Relaxed point defects in N3Sc4Al (P63/mmc)

Each is one defect in a periodic cell, named by the atoms that it adds and removes. Nearby atoms may have rearranged, and its site needn't be the most stable one. Unless it was free, the lattice is the bulk crystal's, which may come from another functional.

One Al vacancy (Al13N42Sc56), relaxed in r2SCAN:
111
Lattice="-7.985 -2.7661 0 6.388 -5.5322 0 0 0 24.8946" pbc="T T T"
N -1.596 -8.296 0.023
N -3.193 -5.534 0.023
N -0.002 -5.532 0.023
N 3.195 -5.53 0.019
N -4.793 -2.766 0.019
N -1.596 -2.768 0.019
N 1.597 -2.766 0.02
Sc -1.597 -6.454 1.316
Sc 1.598 -6.452 1.279
Sc -6.39 -3.687 1.279
Sc -3.196 -3.688 1.279
Sc 0 -3.691 1.279
Sc 3.196 -3.687 1.279
Sc -1.596 -0.924 1.279
N -3.194 -1.844 2.643
N -0.021 -7.364 2.708
N -4.779 -4.618 2.658
N -1.598 -4.634 2.708
N 1.585 -4.617 2.658
N 4.812 -4.599 2.708
N 0.001 -1.83 2.658
Sc -3.247 -5.504 3.839
Sc 0.051 -5.5 3.839
Sc 3.197 -5.543 3.807
Sc -4.783 -2.758 3.807
Sc -1.608 -2.763 3.807
Sc 1.597 -2.766 3.8
Sc 0.002 -0.06 3.839
Al 1.712 -6.528 6.224
Al -6.179 -3.799 6.224
Al 2.993 -3.814 6.224
Al -3.188 -3.551 6.224
Al -0.009 -3.451 6.224
Al -1.719 -0.985 6.224
Sc -3.247 -5.504 8.608
Sc 0.051 -5.5 8.608
Sc 3.197 -5.543 8.641
Sc -4.783 -2.758 8.641
Sc -1.608 -2.763 8.641
Sc 1.597 -2.766 8.648
Sc 0.002 -0.06 8.608
N -0.021 -7.364 9.739
N -1.598 -4.634 9.739
N 4.812 -4.599 9.739
N -4.779 -4.618 9.79
N 1.585 -4.617 9.79
N -3.194 -1.844 9.804
N 0.001 -1.83 9.79
Sc -1.597 -6.454 11.132
Sc 1.598 -6.452 11.168
Sc -6.39 -3.687 11.169
Sc -3.196 -3.688 11.168
Sc 0 -3.691 11.169
Sc 3.196 -3.687 11.169
Sc -1.596 -0.924 11.168
N -1.596 -8.296 12.425
N -3.193 -5.534 12.425
N -0.002 -5.532 12.425
N 3.195 -5.53 12.428
N -4.793 -2.766 12.428
N -1.596 -2.768 12.428
N 1.597 -2.766 12.427
Sc -0.002 -7.374 13.69
Sc -4.791 -4.61 13.696
Sc -1.598 -4.613 13.69
Sc 1.598 -4.61 13.696
Sc 4.794 -4.61 13.69
Sc -3.194 -1.844 13.696
Sc 0 -1.845 13.696
N -1.597 -6.454 15.078
N 1.597 -6.454 15.079
N -6.388 -3.688 15.079
N -3.195 -3.688 15.079
N 0 -3.688 15.079
N 3.194 -3.688 15.079
N -1.596 -0.922 15.079
Sc -3.194 -5.532 16.231
Sc 0 -5.532 16.231
Sc 3.195 -5.532 16.23
Sc -4.792 -2.765 16.23
Sc -1.597 -2.767 16.23
Sc 1.597 -2.766 16.232
Sc 0 0 16.231
Al -0.001 -7.376 18.671
Al -4.789 -4.608 18.671
Al -1.597 -4.611 18.671
Al 1.598 -4.613 18.671
Al 4.792 -4.609 18.671
Al -3.194 -1.844 18.671
Al -0.003 -1.843 18.671
Sc -3.194 -5.532 21.111
Sc 0 -5.532 21.111
Sc 3.195 -5.532 21.111
Sc -4.792 -2.765 21.111
Sc -1.597 -2.767 21.111
Sc 1.597 -2.766 21.11
Sc 0 0 21.111
N -1.597 -6.454 22.263
N 1.597 -6.454 22.263
N -6.388 -3.688 22.263
N -3.195 -3.688 22.263
N 0 -3.688 22.263
N 3.194 -3.688 22.263
N -1.596 -0.922 22.263
Sc -4.791 -4.61 23.646
Sc 1.598 -4.61 23.646
Sc -3.194 -1.844 23.646
Sc 0 -1.845 23.646
Sc -0.002 -7.374 23.652
Sc -1.598 -4.613 23.652
Sc 4.794 -4.61 23.652
